Relaxed structures from a DFT study of an O vacancy near the interface of HfO2/SiO2 on Si(001)

They can include metastable forms and reference structures, such as a clean host or a free molecule. Learned potentials proposed many of the starting structures, and made any amorphous part.

A periodic cell (H4Hf33O129Si122, charge -2), relaxed in HSE06:
288
Lattice="10.8885 0 0 0 10.8885 0 1.0762 -0.3654 37.9438" pbc="T T T"
O 2.896 2.716 0.165
O 8.36 8.098 0.217
Si 4.066 3.847 0.309
Si 9.498 9.256 0.282
Si 2.042 7.05 0.382
Si 1.637 1.723 0.458
Si 7.235 6.971 0.529
Si 4.146 9.379 0.454
Si 7.542 1.795 0.61
Si 9.216 3.566 0.658
Si 2.875 0.049 1.646
Si 0.289 8.149 1.56
Si 8.531 0.013 1.734
Si 5.713 2.79 1.684
Si 3.067 5.465 1.731
Si 8.347 5.386 1.827
Si 5.68 8.197 1.78
Si 0.15 2.76 1.889
Si 4.32 1.381 3.004
Si 9.835 6.796 3.018
Si 1.576 9.531 3.022
Si 1.612 4.161 3.096
Si 7.089 9.573 3.078
Si 9.832 1.286 3.219
Si 6.967 4.11 3.189
Si 4.387 6.799 3.15
Si 5.689 0.037 4.399
Si 2.984 2.746 4.395
Si 8.401 2.71 4.441
Si 2.966 8.196 4.394
Si 8.466 8.17 4.388
Si 0.269 5.498 4.456
Si 0.316 10.838 4.511
Si 5.694 5.477 4.556
Si 1.668 1.377 5.803
Si 7.044 1.374 5.794
Si 4.31 4.086 5.822
Si 9.788 4.093 5.78
Si 7.119 6.843 5.821
Si 1.631 6.855 5.792
Si 4.344 9.549 5.77
Si 9.801 9.5 5.815
Si 8.432 0.013 7.108
Si 0.276 2.739 7.127
Si 5.707 2.74 7.141
Si 2.974 5.488 7.133
Si 5.728 8.207 7.135
Si 3.022 0.027 7.16
Si 8.461 5.456 7.163
Si 0.281 8.168 7.169
Si 4.384 1.392 8.524
Si 9.785 1.375 8.476
Si 1.624 4.131 8.482
Si 7.074 4.089 8.503
Si 4.364 6.826 8.488
Si 9.82 6.814 8.533
Si 1.652 9.536 8.505
Si 7.103 9.563 8.495
Si 11.135 -0.006 9.811
Si 3.023 2.809 9.81
Si 5.726 5.469 9.842
Si 5.779 0.045 9.852
Si 8.43 2.724 9.851
Si 0.284 5.454 9.877
Si 3.038 8.194 9.858
Si 8.452 8.197 9.851
Si 1.634 1.407 11.048
Si 4.388 4.13 11.243
Si 9.764 4.105 11.202
Si 1.665 6.828 11.212
Si 7.083 6.837 11.194
Si 9.795 9.546 11.248
Si 4.46 9.55 11.188
Si 7.112 1.371 11.282
Si 3.062 0.119 12.343
Si 11.146 2.673 12.426
Si 5.758 2.772 12.615
Si 3.054 5.533 12.595
Si 8.423 5.502 12.563
Si 5.811 8.206 12.612
Si 11.19 8.181 12.567
Si 8.43 -0.036 12.676
Si 1.626 4.048 13.711
Si 1.773 9.634 13.679
Si 4.374 1.344 13.871
Si 9.857 1.341 13.918
Si 7.077 4.171 13.998
Si 9.823 6.827 13.954
Si 4.373 6.953 14.006
Si 7.16 9.469 14.165
Si 2.724 2.51 15.049
Si 0.654 0.187 15.102
Si 11.006 5.159 15.063
Si 3.454 8.857 15.107
Si 5.25 10.452 15.143
Si 8.754 2.984 15.156
Si 5.933 5.813 15.322
O 1.659 1.384 15.569
O 9.892 4.071 15.644
Si 8.381 7.825 15.57
O 7.155 6.779 15.822
H 0.883 5.772 16.167
O 3.168 3.271 16.415
O 8.096 2.26 16.469
O 11.312 10.212 16.483
H 5.461 -0.021 16.56
O 2.778 8.844 16.623
O 5.122 5.469 16.7
O 9.059 8.01 17.08
Si 1.458 9.357 17.415
Si 2.661 3.358 17.948
O 0.683 8.03 17.885
Si 7.85 2.778 17.984
O 6.604 3.802 17.957
O 1.146 3.957 18.035
Si 5.344 4.787 18.142
O 10.139 5.814 18.061
Si 10.111 7.422 18.209
O 9.289 3.37 18.453
O 2.631 1.884 18.583
O 3.899 4.192 18.632
Si 10.576 4.37 18.678
O 1.92 10.243 18.686
O 7.271 1.595 18.9
O 5.852 5.826 19.284
Si 1.966 0.751 19.508
O 9.855 7.802 19.782
O 11.337 1.193 19.893
O 6.44 10.153 19.856
Si 7.324 0.605 20.171
O 10.781 4.457 20.248
O 8.921 0.331 20.32
O 2.828 0.612 20.849
Si 6.39 5.609 20.802
Si 10.184 1.044 20.998
O 7.814 4.908 21.02
Si 10.227 7.264 21.325
Hf 5.638 9.097 21.289
O 6.507 7.158 21.381
O 5.231 4.735 21.547
O 3.781 8.282 21.531
O 6.785 1.195 21.566
O 2.825 5.857 21.593
O 1.039 7.845 21.785
O 9.91 2.419 21.864
Hf 9.652 4.622 21.855
Si 2.6 7.363 22.146
O 2.974 3.246 22.189
Si 3.758 4.648 22.166
O 10.614 0.126 22.272
O 9.553 8.357 22.393
O 4.758 10.484 22.59
Hf 3.093 1.062 22.733
O 7.065 9.431 22.654
O 11.288 4.907 23.13
Hf 7.519 7.483 23.262
Hf 11.192 9.327 23.33
O 2.207 10.001 23.269
Hf 6.493 0.606 23.474
O 1.413 1.894 23.464
O 4.866 1.922 23.65
Hf 10.272 1.659 23.849
O 3.732 4.9 23.801
O 2.831 7.483 23.796
O 8.228 1.766 23.916
O 6.785 5.373 23.917
O 9.066 4.294 24.036
O 5.513 7.683 23.986
Hf 1.801 3.854 24.124
Hf 4.061 9.25 24.142
O 11.224 7.78 24.693
O 10.523 -0.182 24.757
Hf 10.202 5.902 24.77
Hf 7.424 3.535 24.902
O 8.56 7.449 24.924
Hf 5.146 5.917 24.972
O 5.889 10.101 24.974
O 3.46 0.326 25.063
O 11.015 3.002 25.244
O 1.206 5.438 25.497
O 6.532 1.564 25.561
Hf 4.501 2.132 25.671
O 5.512 3.972 25.747
O 2.684 2.993 25.809
Hf 1.971 7.281 25.941
O 3.49 8.751 26.028
O 3.657 6.063 26.408
O 6.561 6.319 26.484
O 8.496 9.774 26.539
Hf 6.671 -0.236 26.746
O 9.632 5.98 26.686
Hf 10.394 10.468 26.819
O 1.357 0.789 26.934
O 7.852 3.713 26.862
Hf 8.183 7.589 26.907
O 1.11 9.128 26.876
Hf 2.892 10.463 26.924
O 9.847 1.494 27.046
Hf 0.869 2.73 27.116
O 4.624 0.799 27.338
O 6.42 8.816 27.628
Hf 6.459 4.893 27.926
O 1.819 6.893 28.029
O 9.854 7.92 28.115
O 7.18 1.113 28.216
O 10.309 3.906 28.214
O 2.198 3.776 28.274
Hf 8.774 2.508 28.36
O 4.873 3.611 28.382
Hf 3.28 5.501 28.395
O 7.938 6.122 28.663
Hf 9.883 5.842 28.794
O 5.1 6.377 28.868
O 2.682 9.684 28.88
O 10.523 10.34 28.892
Hf 11.631 8.511 28.974
Hf 5.524 1.842 29.208
O 0.858 1.892 29.415
O 7.233 3.469 29.43
Hf 5.672 8.313 29.422
O 5.303 10.475 29.695
O 3.647 1.499 29.896
O 11.031 6.929 30.139
Hf 2.313 3.002 30.179
O 9.189 1.871 30.265
O 2.825 5.118 30.323
O 7.291 8.225 30.406
Hf 3.496 10.356 30.537
Hf 10.826 0.508 30.59
O 9.509 4.626 30.806
O 4.325 8.481 30.927
O 11.749 9.366 30.885
O 5.812 2.469 31.252
Hf 7.882 3.232 31.4
O 1.893 0.831 31.642
O 1.05 3.697 31.683
O 3.503 3.418 32.035
Si 10.563 4.485 32.011
Si 7.673 8.425 31.957
O 7.048 4.921 32.119
Hf 11.13 7.865 32.142
O 9.138 7.869 32.19
O 9.846 0.123 32.307
O 2.368 7.223 32.279
Hf 2.496 5.202 32.436
O 7.437 9.968 32.351
Si 4.792 2.603 32.522
O 11.213 5.817 32.633
O 7.784 1.724 32.668
O 3.18 9.848 32.74
O 6.488 7.601 32.797
O 4.194 1.143 32.913
Si 8.381 0.265 32.959
Si 2.697 0.478 33.026
O 4.716 5.966 32.961
Hf 4.029 7.964 32.982
O 9.791 3.578 33.138
Si 6.364 5.948 33.124
O 5.4 3.303 33.864
O 11.16 8.703 33.944
O 1.896 0.785 34.357
O 2.433 5.217 34.406
O 7.173 5.846 34.54
O 8.243 0.076 34.581
Si 9.989 3.435 34.791
O 3.396 7.63 34.836
O 11.511 2.884 35.151
O 8.799 2.499 35.306
O 9.613 4.904 35.336
O 9.248 7.456 35.27
O 3.479 2.529 35.37
Si 5.103 2.791 35.401
Si 2.434 6.453 35.446
Si 10.745 8.125 35.381
O 6.199 1.576 35.544
Si 1.954 1.945 35.499
Si 8.468 6.058 35.514
Si 7.808 1.245 35.605
O 11.812 6.965 35.732
O 5.441 3.796 36.639
O 10.818 9.203 36.623
O 2.875 5.908 36.912
O 1.891 1.244 36.956
O 7.856 6.008 37.014
O 8.148 0.793 37.106
H 5.872 9.586 37.188
H 10.762 3.625 37.268
O 4.147 7.88 37.904

A periodic cell (H8Hf66O259Si244, charge +2), relaxed in HSE06:
577
Lattice="10.8885 10.8885 0 -10.8885 10.8885 0 1.0762 -0.3654 37.9438" pbc="T T T"
O -8.034 13.611 0.145
O 2.851 13.609 0.145
O -2.562 8.11 0.205
O -2.568 18.991 0.194
Si -1.421 9.264 0.277
Si -6.851 14.727 0.292
Si 4.027 14.732 0.298
Si -1.429 20.147 0.267
Si 1.603 1.72 0.44
Si 2.01 7.054 0.386
Si -6.787 9.379 0.422
Si 4.105 9.389 0.421
Si 1.592 12.614 0.431
Si 2.003 17.936 0.38
Si -3.685 6.981 0.519
Si -3.688 17.858 0.502
Si -1.715 3.568 0.632
Si -3.376 12.678 0.573
Si 7.5 12.68 0.606
Si -1.71 14.461 0.614
Si 0.245 19.037 1.547
Si 0.249 8.149 1.554
Si -8.053 10.935 1.626
Si 2.831 10.941 1.621
Si 3.035 5.458 1.716
Si 5.635 8.198 1.743
Si -2.402 10.905 1.72
Si 8.488 10.898 1.722
Si -5.21 13.661 1.658
Si 5.668 13.674 1.674
Si 3.027 16.349 1.721
Si -2.575 5.388 1.808
Si -5.255 8.201 1.755
Si -2.576 16.273 1.8
Si 0.106 2.764 1.861
Si 0.101 13.658 1.857
Si -1.098 6.797 2.998
Si -9.361 9.535 2.998
Si 1.532 9.539 2.999
Si -3.854 9.578 3.05
Si 7.034 9.572 3.046
Si -6.613 12.266 2.978
Si 4.268 12.268 2.981
Si -1.101 17.684 2.992
Si 1.565 4.163 3.066
Si -6.546 6.803 3.126
Si 4.346 6.804 3.121
Si 1.559 15.052 3.068
Si -1.1 1.293 3.192
Si -3.964 4.115 3.162
Si -1.102 12.187 3.192
Si -3.962 14.996 3.153
Si -2.537 2.714 4.429
Si 0.22 5.496 4.436
Si -7.975 8.196 4.38
Si -2.479 8.171 4.366
Si 2.917 8.196 4.378
Si -5.254 10.924 4.384
Si 5.633 10.921 4.379
Si -7.955 13.633 4.371
Si -2.537 13.604 4.432
Si 2.929 13.634 4.373
Si 0.215 16.386 4.436
Si -2.481 19.057 4.363
Si -5.243 5.476 4.535
Si -10.627 10.841 4.492
Si 0.262 10.844 4.49
Si -5.24 16.361 4.528
Si -1.153 4.099 5.761
Si 4.256 4.09 5.792
Si -3.828 6.845 5.796
Si 7.061 6.843 5.794
Si 1.573 6.856 5.771
Si -1.148 9.507 5.785
Si -6.602 9.552 5.751
Si 4.289 9.551 5.751
Si -9.278 12.269 5.778
Si -3.904 12.263 5.774
Si 1.609 12.269 5.78
Si 6.983 12.261 5.769
Si -1.154 14.99 5.764
Si 4.253 14.977 5.793
Si 1.568 17.743 5.772
Si -1.151 20.392 5.784
Si 0.217 2.74 7.117
Si 2.916 5.485 7.121
Si -5.223 8.203 7.123
Si 5.667 8.203 7.123
Si -7.932 10.918 7.148
Si -2.518 10.899 7.099
Si 2.958 10.917 7.148
Si 8.367 10.898 7.097
Si -5.247 13.632 7.13
Si 0.219 13.63 7.118
Si 5.639 13.626 7.127
Si 2.915 16.372 7.119
Si -2.49 5.46 7.151
Si 0.213 8.172 7.153
Si -2.49 16.351 7.153
Si 0.209 19.06 7.153
Si -1.17 1.375 8.455
Si -3.888 4.095 8.477
Si 1.563 4.131 8.47
Si -6.593 6.825 8.471
Si -1.138 6.821 8.519
Si 4.3 6.824 8.473
Si -9.318 9.547 8.482
Si 1.577 9.544 8.484
Si -3.856 9.561 8.48
Si 7.032 9.563 8.483
Si -6.574 12.283 8.508
Si -1.166 12.266 8.456
Si 4.319 12.277 8.513
Si -3.883 14.986 8.482
Si 1.57 15.016 8.471
Si -1.139 17.711 8.524
Si 2.952 2.803 9.818
Si -5.24 5.461 9.836
Si 5.654 5.463 9.842
Si -7.935 8.2 9.835
Si 2.962 8.198 9.839
Si -5.186 10.93 9.843
Si 0.177 10.89 9.809
Si 11.06 10.89 9.811
Si -2.528 13.617 9.834
Si 8.349 13.61 9.831
Si 2.96 13.688 9.821
Si 0.217 5.459 9.866
Si -2.516 8.196 9.854
Si 8.374 8.202 9.858
Si 5.703 10.925 9.858
Si 0.226 16.348 9.862
Si 1.555 1.408 11.057
Si 1.569 12.285 11.057
Si -1.205 4.103 11.164
Si 4.318 4.124 11.245
Si -3.902 6.837 11.183
Si 1.596 6.839 11.194
Si 6.998 6.838 11.189
Si 4.367 9.543 11.184
Si -6.533 9.56 11.163
Si -1.177 9.562 11.236
Si 9.709 9.566 11.247
Si -1.177 14.989 11.169
Si 1.592 17.73 11.198
Si -3.853 12.267 11.255
Si 7.034 12.267 11.272
Si 4.323 15.011 11.25
Si 0.159 2.683 12.417
Si -7.912 11.007 12.368
Si 2.982 10.993 12.378
Si 0.191 13.565 12.425
Si -2.554 5.484 12.531
Si 0.227 8.199 12.541
Si -2.518 16.384 12.524
Si 2.973 5.535 12.584
Si -5.208 8.205 12.587
Si 5.697 8.186 12.617
Si -5.204 13.636 12.62
Si 5.686 13.643 12.641
Si 2.975 16.425 12.581
Si 0.226 19.089 12.551
Si -2.55 10.879 12.666
Si 8.339 10.88 12.687
Si 1.516 4.081 13.678
Si -9.217 9.641 13.7
Si 1.685 9.617 13.711
Si 1.551 14.958 13.699
Si -1.17 6.847 13.872
Si -6.608 12.238 13.901
Si -1.095 12.23 13.912
Si 4.291 12.224 13.908
Si 9.774 12.256 13.932
Si -3.838 15.033 13.945
Si -1.149 17.735 13.905
Si -3.869 4.159 14.002
Si -6.623 6.947 14.01
Si 4.281 6.911 14.037
Si -3.9 9.516 14.093
Si 7.014 9.498 14.127
Si 2.615 2.56 15.024
Si 0.032 5.233 15.031
Si 0.054 16.1 15.039
Si 0.573 0.226 15.12
Si 0.587 11.098 15.122
Si 2.643 13.431 15.055
Si -2.154 13.898 15.148
Si -2.167 3.029 15.199
Si -7.611 8.791 15.161
Si 3.309 8.778 15.165
Si -5.801 10.426 15.194
Si 5.109 10.418 15.202
Si 5.915 5.748 15.27
Si -5.018 5.811 15.289
Si -2.66 7.897 15.381
Si 8.247 7.873 15.444
O 1.575 1.429 15.584
O 1.574 12.313 15.575
O -1.041 15.005 15.647
O -1.051 4.149 15.679
O -3.816 6.812 15.769
O 7.077 6.783 15.762
H 0.793 5.888 16.12
H 0.826 16.728 16.133
O 3.033 3.407 16.352
O 3.07 14.194 16.43
O 0.372 10.293 16.542
O -2.765 13.181 16.495
O 0.327 21.162 16.512
O 2.527 8.642 16.639
H -5.51 10.838 16.599
H 5.376 10.833 16.61
O 8.154 13.207 16.562
O 2.479 19.516 16.621
O 5.275 5.23 16.673
O 5.13 16.31 16.693
O -1.945 8.235 16.838
O -1.977 19.038 16.938
Si 1.358 9.398 17.475
Si 1.308 20.276 17.462
Si 2.565 3.486 17.889
O 1.065 4.147 18.01
O -0.945 6.095 18.046
Si -2.971 13.639 18.018
Si 2.581 14.324 17.958
O 6.504 14.566 18.043
O -0.826 16.895 18.001
Si -1.111 7.706 18.119
Si 7.882 13.725 18.063
O 1.078 14.963 18.057
Si -5.547 15.483 18.133
Si 5.297 15.633 18.133
O 0.369 8.342 18.205
O -4.452 14.278 18.155
Si -1.09 18.48 18.18
O 0.343 19.224 18.224
O 2.604 2.004 18.504
O -1.628 3.603 18.529
O -1.65 14.469 18.455
O 3.815 4.266 18.597
Si -0.377 4.665 18.589
O -8.832 10.305 18.569
O 2.092 10.281 18.625
O 3.824 15.142 18.634
Si -0.368 15.474 18.623
O 2.566 12.879 18.664
O -3.047 12.338 18.986
O 7.52 12.501 19.036
O 5.955 5.591 19.258
O -5.06 5.758 19.294
Si -8.816 11.684 19.402
O -1.917 8.212 19.494
Si 2.028 11.633 19.5
O -1.858 18.704 19.627
O 0.551 1.206 19.792
O -4.385 10.142 19.835
O 0.419 11.91 19.779
O 6.622 10.141 19.965
O -0.082 4.908 20.161
Si -3.451 11.404 20.194
Si 7.556 11.454 20.249
O -0.168 15.65 20.211
O 9.131 11.053 20.383
O -1.846 10.728 20.552
O -7.919 11.515 20.737
Si -4.5 5.357 20.76
Si -4.522 16.103 20.777
O -3.056 4.672 20.871
Si -1.851 9 20.894
O 2.812 11.498 20.9
Si -0.5 0.972 20.963
Si -0.541 11.809 21.028
O -3.09 15.432 21.07
Hf -5.106 8.871 21.193
Si -1.714 18.889 21.227
Hf 5.981 8.85 21.287
O -5.618 15.067 21.41
O 6.348 6.679 21.49
O -4.47 6.824 21.494
O 5.344 15.223 21.491
Hf -1.203 4.417 21.597
O -6.882 8.186 21.558
O -3.796 12.056 21.595
O -0.911 2.373 21.737
O 3.243 5.777 21.666
O 7.163 12.072 21.684
O -0.966 13.207 21.737
O 3.136 16.637 21.705
O -0.604 19.863 21.713
O -0.641 8.703 21.812
Hf -1.206 15.339 21.782
O 4.153 8.26 21.903
O -3.142 8.848 21.914
O 7.813 8.561 22.031
O -1.593 17.453 22.044
O 2.868 3.148 22.115
Si 3.881 4.381 22.173
O 1.561 7.695 22.172
O 2.961 14.045 22.223
Si 3.924 15.326 22.212
O 1.471 18.612 22.165
O 0.202 0.301 22.266
O 0.062 11.076 22.311
Si 2.947 18.117 22.318
Si 3.034 7.2 22.381
O -5.6 10.284 22.556
O 5.376 10.327 22.582
Hf -7.722 11.936 22.635
O -1.597 6.157 22.651
Hf 3.197 11.92 22.794
O 0.226 4.479 23.14
O 0.345 15.581 23.134
Hf 0.723 9.215 23.166
Hf 0.683 20.167 23.152
Hf -3.305 7.023 23.305
O -8.275 9.995 23.252
O 2.596 9.97 23.306
Hf -3.334 17.526 23.311
Hf -4.308 11.729 23.525
Hf 6.623 11.769 23.566
O 1.562 12.696 23.613
O -6.004 12.79 23.579
O 4.957 12.86 23.62
O 1.649 1.786 23.663
Hf -0.413 1.608 23.849
O 3.83 4.586 23.831
O -4.437 15.897 23.814
O -4.035 5.244 23.902
Hf -0.457 12.453 23.912
O 3.926 15.567 23.854
O -2.052 15.762 23.934
O 3.348 7.202 24.048
O -2.492 12.896 23.952
O 8.455 13.055 23.985
O 3.341 18.225 23.973
O 5.87 7.606 24.057
O -5.071 7.719 24.079
Hf 4.469 9.201 24.136
Hf 1.859 3.775 24.202
Hf -6.508 9.292 24.236
Hf 1.883 14.711 24.153
Hf -0.474 6.041 24.389
O 0.559 7.875 24.68
O -0.295 10.657 24.728
O 10.624 10.701 24.716
Hf -0.471 16.927 24.696
O 0.554 18.749 24.683
O -2.174 18.326 24.767
O -2.181 7.45 24.947
O 6.247 10.149 24.888
O -4.597 10.171 24.863
Hf 5.028 5.905 24.991
Hf -3.396 14.515 25.009
Hf 5.123 16.828 25.005
O 3.745 11.236 25.06
Hf 7.644 14.588 25.135
O -7.132 11.157 25.165
O 0.15 13.906 25.248
O 0.231 2.897 25.295
O -1.682 4.857 25.301
O 1.289 5.493 25.328
O 1.396 16.381 25.372
O -4.293 12.559 25.515
O 6.652 12.526 25.587
Hf -6.35 13.063 25.717
Hf 4.613 13.092 25.74
O 2.751 13.868 25.841
O 2.742 3.004 25.907
O -5.306 14.877 25.919
O 5.629 14.932 25.86
Hf 2.127 7.284 25.996
O 3.679 8.76 26.011
Hf 2.147 18.21 25.991
O -7.187 8.759 26.1
O 6.691 6.258 26.323
O -4.256 6.308 26.447
O 3.701 5.961 26.476
O 8.634 9.772 26.521
O 3.766 16.925 26.467
O -2.28 9.761 26.642
O -1.078 16.885 26.572
Hf 8.304 7.585 26.772
Hf -0.344 10.452 26.768
Hf 10.537 10.472 26.785
Hf -4.073 10.7 26.774
Hf 6.854 10.661 26.766
O 1.471 11.637 26.843
O 1.486 0.78 26.934
Hf -2.731 7.643 26.892
O 1.253 9.101 26.873
Hf 3.051 10.465 26.896
O -2.898 14.644 26.904
O 1.282 20.031 26.891
Hf -7.867 10.458 27.009
O -0.959 1.479 27.136
O -3.069 3.633 27.119
O -0.94 12.343 27.084
Hf 0.914 2.7 27.208
Hf 0.948 13.576 27.152
O 4.721 11.746 27.353
O -6.144 11.786 27.374
O 6.513 8.827 27.564
O -4.421 8.858 27.585
O -0.821 7.41 27.704
Hf -4.361 15.814 27.904
Hf 6.464 15.772 27.977
O 1.901 17.764 28.03
O -0.92 18.809 28.016
O 2.014 6.903 28.066
O -0.565 4.017 28.188
O -3.615 12.049 28.192
O -0.475 14.8 28.187
O 2.232 3.77 28.336
O 7.279 11.967 28.287
O 2.252 14.638 28.297
Hf -2.002 13.411 28.401
O 4.903 14.5 28.442
Hf 3.407 5.438 28.502
O -2.877 6.161 28.542
Hf 8.838 13.361 28.479
O -5.971 14.581 28.472
Hf 3.333 16.357 28.475
O -2.845 17.058 28.53
Hf -0.911 16.749 28.73
O 5.223 6.402 28.83
O 2.783 9.668 28.835
O -0.34 10.146 28.847
O -5.737 6.403 28.894
Hf 0.909 8.467 28.932
O -8.111 9.69 28.942
O 10.613 10.333 28.875
Hf -1.006 5.783 29.031
Hf 0.806 19.408 28.988
Hf -5.295 12.779 29.224
O 0.926 12.692 29.329
Hf 5.586 12.707 29.265
O 0.846 1.911 29.4
Hf -5.175 8.342 29.434
Hf 5.747 8.358 29.395
O -3.585 14.356 29.423
O 7.276 14.352 29.533
O -5.489 10.503 29.682
O 5.358 10.482 29.686
O -7.186 12.411 29.884
O 3.697 12.365 29.909
O 0.16 6.995 30.13
O 0.178 17.815 30.102
Hf 2.321 2.976 30.236
Hf 2.337 13.839 30.203
O -1.602 12.724 30.254
O 2.857 15.976 30.349
O 2.863 5.099 30.375
O -3.526 8.189 30.357
O 7.348 8.224 30.387
O 9.252 12.781 30.371
Hf 3.529 10.332 30.544
Hf -0.01 11.317 30.546
Hf -7.272 10.399 30.583
Hf 10.866 11.358 30.626
O -1.348 15.512 30.742
O 1.03 9.352 30.834
O -1.342 4.676 30.857
O 4.385 8.477 30.902
O 0.847 20.24 30.899
O -6.464 8.517 30.957
O 5.836 13.324 31.294
O -5.035 13.361 31.254
Hf -2.957 14.126 31.421
Hf 7.895 14.092 31.502
O 1.911 0.851 31.611
O 1.905 11.725 31.615
O 1.06 3.701 31.728
O 1.053 14.55 31.657
Si -3.156 8.389 31.926
Si 7.694 8.385 31.956
O 3.508 14.278 32.04
Si -0.311 15.364 31.964
O 3.516 3.385 32.057
Si -0.296 4.505 32.08
O -3.83 4.909 32.127
O -1.677 7.856 32.13
O -3.834 15.789 32.101
Hf 0.32 7.903 32.169
O -0.994 10.925 32.24
O -1.74 18.693 32.189
Hf 0.249 18.737 32.159
O 2.411 7.216 32.272
O -3.407 9.933 32.3
O 9.854 10.957 32.308
O 2.392 18.093 32.256
O 7.453 9.919 32.373
Hf 2.551 5.195 32.491
Si -6.069 13.464 32.516
Si 4.795 13.464 32.545
Hf 2.507 16.067 32.463
O -3.041 12.564 32.606
O 0.353 16.682 32.6
O 0.359 5.851 32.651
O -7.736 9.833 32.718
O 3.175 9.828 32.713
O 7.79 12.556 32.712
O -4.338 7.575 32.761
O 6.48 7.565 32.76
O -6.672 11.978 32.832
Si -2.457 11.106 32.917
O 4.195 11.999 32.908
O 4.711 5.933 32.95
Hf -6.865 7.95 33.008
Hf 4.073 7.962 32.984
Si 8.397 11.098 32.99
Si 2.694 11.35 33.015
Si -8.191 11.358 33.013
O 4.733 16.862 32.974
Si -4.506 5.944 33.13
Si 6.361 5.916 33.113
O -1.129 14.474 33.076
O -1.121 3.593 33.155
O 0.279 8.737 33.946
O -5.465 14.154 33.854
O 5.401 14.181 33.869
O 0.269 19.581 33.938
O 1.886 0.788 34.325
O 1.875 11.656 34.33
O 2.441 5.205 34.438
O 2.428 16.099 34.413
O -3.706 5.838 34.541
O -2.607 10.938 34.537
O -3.728 16.715 34.523
O 8.261 10.923 34.608
Si -0.917 14.316 34.746
Si -0.91 3.424 34.823
O 3.426 7.613 34.821
O 3.37 18.513 34.84
O 0.621 2.88 35.134
O 0.607 13.767 35.087
O -1.63 7.451 35.246
O -2.109 13.376 35.241
O -1.66 18.337 35.245
O 3.487 2.493 35.332
O 3.464 13.397 35.338
O 8.788 13.365 35.306
O -1.286 15.785 35.287
O -1.276 4.898 35.353
Si -0.145 8.14 35.383
Si -5.776 13.639 35.392
Si 5.09 13.658 35.402
Si -0.166 19.008 35.378
Si 1.95 1.938 35.483
Si -2.416 6.06 35.517
Si 2.444 6.46 35.458
O -4.686 12.416 35.507
O 6.186 12.44 35.527
Si 1.933 12.825 35.468
Si -2.43 16.936 35.494
Si 2.409 17.335 35.458
Si -3.071 12.104 35.562
Si 7.795 12.109 35.606
O 0.939 6.992 35.709
O 0.897 17.842 35.721
O -0.088 9.214 36.62
O -5.446 14.649 36.622
O 5.422 14.669 36.632
O -0.095 20.091 36.608
O 1.875 1.23 36.929
O 2.858 5.904 36.919
O 1.852 12.136 36.925
O 2.842 16.781 36.916
O -3.051 6.02 37.003
O -3.045 16.878 36.989
H 5.822 9.593 37.15
O -2.727 11.667 37.062
O 8.115 11.666 37.109
H -0.17 3.621 37.24
H -5.068 9.585 37.153
H -0.165 14.518 37.222
O -6.791 7.88 37.886
O 4.097 7.892 37.89
